Relaxed point defects in CaO (Fm-3m)

Each is one defect in a periodic cell, named by the atoms that it adds and removes. Nearby atoms may have rearranged, and its site needn't be the most stable one. Unless it was free, the lattice is the bulk crystal's, which may come from another functional.

Mo in place of one Ca atom (Ca26MoO27, charge -2), relaxed in HSE06:
54
Lattice="-7.1919 0 7.1919 0 7.1919 7.1919 -7.1919 7.1919 0" pbc="T T T"
O -2.4 2.402 2.398
O -4.787 4.789 2.399
O -7.189 7.192 2.476
O -4.787 2.402 4.786
Ca -9.583 4.798 4.794
O -7.19 4.8 4.795
Ca -4.795 4.797 4.792
O -2.4 4.79 4.786
O -9.582 7.192 4.795
Ca -7.19 7.192 4.787
O -4.798 7.192 4.794
Ca -9.584 9.586 4.792
O -7.189 9.584 4.794
Ca -4.796 9.585 4.795
Ca -4.852 2.338 7.188
O -7.19 2.485 7.187
O -9.584 4.798 7.187
Ca -7.188 4.793 7.187
O -4.8 4.802 7.186
Ca -2.336 4.854 7.188
O -11.899 7.191 7.187
Ca -9.59 7.193 7.188
O -7.19 7.191 7.187
Ca -4.79 7.191 7.187
O -2.48 7.192 7.187
O -9.58 9.581 7.186
Ca -7.191 9.59 7.187
O -4.796 9.585 7.188
O -7.189 11.897 7.188
Ca -7.188 2.335 9.522
Ca -12.044 7.193 9.524
Ca -2.334 7.19 9.525
Ca -7.192 12.049 9.523
Ca -9.585 4.796 9.581
O -7.191 4.8 9.58
Ca -4.797 4.799 9.581
O -9.582 7.19 9.58
Ca -7.189 7.192 9.588
O -4.797 7.193 9.579
O -11.978 9.596 9.59
Ca -9.583 9.585 9.581
O -7.188 9.584 9.579
Ca -4.795 9.587 9.581
O -9.594 11.98 9.59
O -7.19 7.192 11.899
Ca -7.19 4.856 12.044
Ca -9.527 7.192 12.042
Ca -4.853 7.192 12.041
Ca -7.19 9.527 12.043
O -9.594 9.595 11.974
O -11.978 11.98 11.974
Mo -7.19 7.191 14.379
Ca -9.522 9.524 14.378
Ca -12.049 12.051 14.378
